Relaxed point defects in SiSnGe2 (I-42d)

Each is one defect in a periodic cell, named by the atoms that it adds and removes. Nearby atoms may have rearranged, and its site needn't be the most stable one. Unless it was free, the lattice is the bulk crystal's, which may come from another functional.

One interstitial Ge atom (Ge25Si12Sn12, charge +1, atomic moments summing to 0.5 μB), relaxed in r2SCAN+rVV10:
49
Lattice="2.9084 -8.7251 -5.7673 2.9084 8.7251 -5.7673 8.7251 -2.9084 5.7673" pbc="T T T"
Si 5.823 -2.908 -8.671
Sn 8.703 0.001 -8.659
Si 5.728 2.882 -8.656
Ge 4.379 -4.201 -7.234
Ge 7.269 -1.665 -7.215
Ge 4.314 1.586 -7.163
Sn 5.972 -5.961 -5.913
Si 8.726 -2.927 -5.796
Sn 5.818 -0.039 -5.766
Sn 11.561 -0.026 -5.811
Si 8.73 2.881 -5.787
Sn 5.776 5.83 -5.747
Ge 4.142 -7.287 -4.354
Ge 4.369 -4.342 -4.358
Ge 7.476 -4.38 -4.339
Ge 13.27 -4.367 -4.326
Ge 4.142 -1.464 -4.318
Ge 9.962 -1.471 -4.339
Ge 7.471 1.432 -4.345
Ge 4.14 4.333 -4.321
Si 8.705 -5.846 -2.918
Sn 11.617 -2.913 -2.912
Si 2.882 -0.036 -2.88
Si 8.752 0.011 -2.911
Sn 5.841 2.906 -2.933
Sn 11.568 2.925 -2.852
Si 8.692 5.812 -2.902
Sn 5.928 -2.831 -2.743
Ge 4.507 1.115 -1.553
Ge 7.252 -7.077 -1.476
Ge 10.13 -4.541 -1.509
Ge 7.266 4.533 -1.45
Ge 10.134 -10.386 -1.448
Ge 4.303 -4.576 -1.396
Ge 1.422 -1.266 -1.432
Ge 10.168 1.236 -1.415
Ge 7.414 -1.215 -1.339
Si 11.55 -5.806 -0.067
Si 5.859 -0.031 0.025
Si 11.605 -0.037 0.014
Sn 8.72 2.901 0
Si 11.587 5.811 -0.031
Sn 8.777 -2.961 0.059
Ge 10.231 -7.268 1.435
Ge 7.042 -4.369 1.443
Ge 4.534 -1.45 1.442
Ge 10.376 -1.464 1.495
Ge 7.087 1.46 1.456
Sn 8.7 -0.028 2.893

One interstitial Ge atom (Ge25Si12Sn12, charge -1, atomic moments summing to 0.5 μB), loosely relaxed in r2SCAN+rVV10:
49
Lattice="2.9084 -8.7251 -5.7673 2.9084 8.7251 -5.7673 8.7251 -2.9084 5.7673" pbc="T T T"
Ge 5.166 -0.556 -9.129
Si 5.826 -2.909 -8.663
Sn 8.756 -0.077 -8.676
Si 5.779 2.838 -8.661
Ge 4.35 -4.165 -7.233
Ge 7.331 -1.728 -7.193
Ge 4.218 1.697 -7.191
Sn 5.784 -0.023 -5.919
Sn 5.833 -5.823 -5.815
Si 8.756 -2.99 -5.772
Sn 11.645 -0.051 -5.762
Si 8.712 2.85 -5.786
Sn 5.817 5.761 -5.797
Ge 4.212 -1.478 -4.405
Ge 9.954 -1.495 -4.371
Ge 7.445 1.351 -4.394
Ge 4.199 -7.307 -4.344
Ge 7.473 -4.416 -4.336
Ge 4.203 4.306 -4.283
Si 8.681 -0.094 -2.97
Si 2.998 -0.003 -2.987
Si 8.684 -5.886 -2.88
Sn 5.795 -2.968 -2.92
Sn 5.868 2.803 -2.926
Sn 11.622 2.856 -2.856
Si 8.719 5.762 -2.897
Sn 11.45 -2.901 -2.832
Ge 4.346 -4.622 -1.458
Ge 1.546 -1.25 -1.543
Ge 7.25 -1.322 -1.474
Ge 4.38 1.233 -1.459
Ge 10.045 1.212 -1.484
Ge 7.233 4.518 -1.484
Ge 10.167 -10.423 -1.445
Ge 7.254 -7.149 -1.432
Ge 10.1 -4.61 -1.405
Si 0.034 -0.041 -0.065
Si 11.61 -5.849 -0.017
Sn 8.686 -2.938 0.025
Si 5.808 -0.055 -0.032
Si 11.564 0.076 0.003
Sn 8.593 2.884 -0.011
Ge 11.076 3.422 0.427
Ge 10.371 -7.309 1.445
Ge 4.57 -1.522 1.414
Ge 10.38 -1.465 1.417
Ge 7.062 -4.427 1.454
Ge 7.041 1.381 1.464
Sn 8.728 -0.045 2.89

One interstitial Ge atom (Ge25Si12Sn12, charge -3, atomic moments summing to 0.5 μB), loosely relaxed in r2SCAN+rVV10:
49
Lattice="2.9084 -8.7251 -5.7673 2.9084 8.7251 -5.7673 8.7251 -2.9084 5.7673" pbc="T T T"
Si 5.861 -2.99 -8.683
Sn 8.76 -0.029 -8.637
Ge 4.398 -4.276 -7.283
Ge 4.452 1.593 -7.265
Ge 7.312 -1.727 -7.215
Sn 5.868 -5.867 -5.859
Si 3.023 -2.963 -5.835
Si 8.742 -3.006 -5.769
Sn 5.855 -0.064 -5.773
Si 3.004 2.809 -5.813
Si 8.715 2.902 -5.763
Si 2.954 8.655 -5.78
Sn 11.64 -0.126 -5.721
Ge 9.205 -6.422 -5.066
Ge 4.246 -7.307 -4.366
Ge 4.249 4.336 -4.383
Ge 7.437 -4.415 -4.288
Ge 13.326 -4.418 -4.312
Ge 4.129 -1.457 -4.323
Ge 9.958 -1.531 -4.29
Ge 7.478 1.434 -4.32
Sn 5.808 -2.879 -2.963
Si 2.859 -0.006 -2.98
Si 2.984 -5.852 -2.934
Sn 11.65 -2.976 -2.881
Si 8.759 -0.024 -2.891
Sn 5.825 2.86 -2.859
Si 8.764 -5.922 -2.775
Sn 10.758 -8.012 -2.379
Ge 10.258 -10.437 -1.45
Ge 4.412 -4.556 -1.476
Ge 1.5 -1.304 -1.468
Ge 7.306 -1.309 -1.46
Ge 4.355 1.126 -1.5
Ge 10.341 1.2 -1.536
Ge 7.357 4.517 -1.458
Ge 10.205 -4.598 -1.392
Ge 7.267 -7.132 -1.342
Sn 8.874 2.803 -0.055
Sn 3.003 -2.891 -0.008
Sn 8.859 -2.855 0.046
Si 5.909 0.002 -0.012
Ge 8.325 0.241 0.883
Ge 10.459 -7.322 1.363
Ge 7.136 -4.359 1.403
Ge 4.652 -1.419 1.461
Ge 10.351 -1.236 1.613
Sn 8.821 -5.857 2.789
Si 5.879 -2.926 2.859

One interstitial Si atom (Ge24Si13Sn12, charge +2), loosely relaxed in r2SCAN+rVV10:
49
Lattice="2.9084 -8.7251 -5.7673 2.9084 8.7251 -5.7673 8.7251 -2.9084 5.7673" pbc="T T T"
Si 5.851 -2.911 -8.617
Ge 4.415 1.615 -7.251
Ge 4.343 -4.199 -7.156
Ge 7.278 -1.603 -7.164
Si 2.953 2.885 -5.81
Sn 5.839 -5.84 -5.75
Si 8.697 -2.886 -5.749
Sn 5.809 0.007 -5.737
Sn 11.607 0.017 -5.733
Ge 4.185 -7.291 -4.322
Ge 7.46 -4.361 -4.317
Ge 13.289 -4.351 -4.316
Ge 4.168 -1.463 -4.314
Ge 9.986 -1.456 -4.3
Ge 7.506 1.45 -4.334
Ge 4.277 4.371 -4.341
Sn 5.827 -8.732 -2.884
Si 2.94 -5.818 -2.909
Si 8.726 -5.803 -2.883
Sn 5.817 -2.912 -2.88
Sn 11.617 -2.918 -2.866
Si 2.936 0.001 -2.878
Si 8.713 -0.02 -2.878
Sn 5.842 2.862 -2.897
Ge 7.279 -7.087 -1.451
Ge 1.465 -1.256 -1.463
Ge 10.182 1.286 -1.473
Ge 7.165 4.667 -1.538
Ge 4.376 -4.57 -1.446
Ge 10.163 -4.546 -1.423
Ge 7.253 -1.259 -1.439
Ge 4.374 1.271 -1.44
Ge 10.07 -10.47 -1.336
Sn 8.629 3.031 -0.104
Si 5.836 -5.82 -0.022
Si 11.609 -5.798 0.008
Sn 2.962 -2.869 -0.049
Sn 8.706 -2.893 -0.006
Si 0.03 -0.022 -0.005
Si 5.826 0.018 -0.017
Ge 10.389 -7.29 1.439
Ge 7.085 -4.376 1.441
Ge 4.573 -1.422 1.431
Si 10.251 1.435 1.436
Ge 7.077 1.483 1.437
Ge 10.377 -1.47 1.456
Si 5.815 -2.905 2.83
Sn 8.759 -5.806 2.855
Sn 8.602 -0.097 2.995

One interstitial Si atom (Ge24Si13Sn12, charge +1, atomic moments summing to 0.4 μB), loosely relaxed in r2SCAN+rVV10:
49
Lattice="2.9084 -8.7251 -5.7673 2.9084 8.7251 -5.7673 8.7251 -2.9084 5.7673" pbc="T T T"
Si 5.894 -2.922 -8.616
Sn 8.732 -0.022 -8.638
Ge 4.354 -4.182 -7.175
Ge 4.402 1.611 -7.226
Ge 7.284 -1.613 -7.131
Si 2.944 2.896 -5.782
Si 8.727 2.903 -5.766
Sn 5.821 -5.841 -5.75
Si 8.713 -2.894 -5.714
Sn 5.81 0.014 -5.728
Sn 11.616 -0.009 -5.736
Ge 4.177 -7.31 -4.315
Ge 7.459 -4.38 -4.31
Ge 13.326 -4.37 -4.333
Ge 4.168 -1.467 -4.313
Ge 10.015 -1.476 -4.264
Ge 7.519 1.433 -4.305
Ge 4.288 4.34 -4.325
Si 2.931 -5.837 -2.898
Si 8.685 -5.829 -2.864
Sn 11.643 -2.958 -2.86
Sn 5.825 -2.913 -2.886
Si 2.926 -0.006 -2.893
Si 8.735 -0.026 -2.856
Sn 5.871 2.838 -2.879
Ge 7.152 4.712 -1.559
Ge 4.378 -4.572 -1.451
Ge 1.478 -1.267 -1.455
Ge 10.136 -10.399 -1.399
Ge 7.256 -7.1 -1.416
Ge 10.157 -4.577 -1.431
Ge 7.254 -1.263 -1.427
Ge 4.354 1.267 -1.445
Ge 10.187 1.306 -1.448
Sn 8.484 3.027 -0.107
Si 11.616 -5.813 0.01
Sn 2.954 -2.899 -0.032
Sn 8.726 -2.905 -0.009
Si 0.023 -0.015 -0.036
Si 5.779 -0.003 -0.024
Si 10.276 1.689 1.281
Ge 10.387 -7.301 1.444
Ge 7.09 -4.373 1.44
Ge 4.56 -1.445 1.431
Ge 6.99 1.457 1.442
Ge 10.373 -1.467 1.454
Si 5.842 -2.887 2.833
Sn 8.76 -5.808 2.861
Sn 8.672 -0.015 2.899

One interstitial Sn atom (Ge24Si12Sn13, charge +2), relaxed in r2SCAN+rVV10:
49
Lattice="2.9084 -8.7251 -5.7673 2.9084 8.7251 -5.7673 8.7251 -2.9084 5.7673" pbc="T T T"
Si 5.922 -2.873 -8.569
Ge 4.449 1.602 -7.278
Ge 4.369 -4.197 -7.115
Ge 7.302 -1.559 -7.126
Si 2.997 2.844 -5.856
Sn 5.867 -5.847 -5.738
Si 2.899 -2.889 -5.749
Si 8.7 -2.866 -5.738
Sn 5.806 0.022 -5.725
Sn 11.589 0.03 -5.703
Ge 4.286 4.368 -4.355
Ge 4.2 -7.286 -4.33
Ge 7.479 -4.354 -4.31
Ge 13.3 -4.339 -4.306
Ge 4.18 -1.463 -4.304
Ge 9.991 -1.465 -4.28
Ge 7.51 1.453 -4.341
Sn 5.84 -8.721 -2.883
Si 2.961 -5.813 -2.919
Si 8.745 -5.793 -2.879
Sn 5.835 -2.906 -2.879
Sn 11.635 -2.921 -2.865
Si 2.938 -0.02 -2.866
Si 8.706 -0.022 -2.891
Sn 5.822 2.845 -2.931
Ge 7.069 4.716 -1.618
Ge 7.291 -7.078 -1.456
Ge 4.391 -4.561 -1.456
Ge 1.462 -1.27 -1.456
Ge 10.195 1.272 -1.521
Ge 10.184 -4.546 -1.419
Ge 7.269 -1.259 -1.435
Ge 4.38 1.265 -1.445
Ge 9.982 -10.545 -1.256
Sn 8.585 3.131 -0.234
Si 5.838 -5.82 -0.03
Sn 2.973 -2.877 -0.048
Sn 8.712 -2.905 -0.006
Si 0.04 -0.029 0.007
Si 5.839 0.023 -0.025
Ge 10.402 -7.285 1.44
Ge 7.082 -4.378 1.432
Ge 4.576 -1.404 1.417
Sn 10.07 1.433 1.445
Ge 7.074 1.493 1.432
Ge 10.377 -1.508 1.464
Sn 8.762 -5.804 2.841
Si 5.795 -2.907 2.807
Sn 8.534 -0.198 3.12

One interstitial Sn atom (Ge24Si12Sn13, charge +1, atomic moments summing to 0.4 μB), relaxed in r2SCAN+rVV10:
49
Lattice="2.9084 -8.7251 -5.7673 2.9084 8.7251 -5.7673 8.7251 -2.9084 5.7673" pbc="T T T"
Si 5.919 -2.891 -8.579
Ge 4.459 1.586 -7.279
Ge 4.368 -4.203 -7.134
Ge 7.302 -1.577 -7.122
Si 3.021 2.822 -5.867
Si 2.909 -2.891 -5.755
Si 2.939 8.691 -5.755
Sn 5.869 -5.852 -5.742
Si 8.705 -2.869 -5.729
Sn 5.82 0.024 -5.732
Sn 11.586 0.032 -5.697
Ge 4.272 4.361 -4.358
Ge 4.206 -7.294 -4.325
Ge 7.481 -4.357 -4.307
Ge 13.293 -4.359 -4.309
Ge 4.179 -1.452 -4.305
Ge 9.986 -1.458 -4.263
Ge 7.523 1.454 -4.33
Sn 5.811 2.829 -2.954
Sn 5.842 -8.724 -2.87
Si 2.964 -5.819 -2.92
Si 8.749 -5.783 -2.881
Sn 5.837 -2.897 -2.884
Sn 11.637 -2.925 -2.878
Si 2.94 -0.017 -2.866
Si 8.712 -0.012 -2.878
Ge 7.017 4.732 -1.639
Ge 7.295 -7.068 -1.452
Ge 4.393 -4.559 -1.455
Ge 10.214 1.256 -1.496
Ge 10.192 -4.545 -1.416
Ge 1.466 -1.266 -1.448
Ge 7.275 -1.254 -1.42
Ge 4.383 1.259 -1.444
Ge 9.969 -10.552 -1.239
Sn 8.551 3.152 -0.291
Si 5.842 -5.813 -0.023
Sn 2.973 -2.88 -0.04
Sn 8.727 -2.901 0.006
Si 5.84 0.031 -0.019
Ge 10.408 -7.28 1.446
Ge 4.579 -1.4 1.422
Ge 7.073 1.523 1.42
Sn 10.051 1.455 1.402
Ge 7.086 -4.376 1.451
Ge 10.393 -1.491 1.475
Si 5.782 -2.913 2.818
Sn 8.765 -5.813 2.857
Sn 8.517 -0.201 3.101
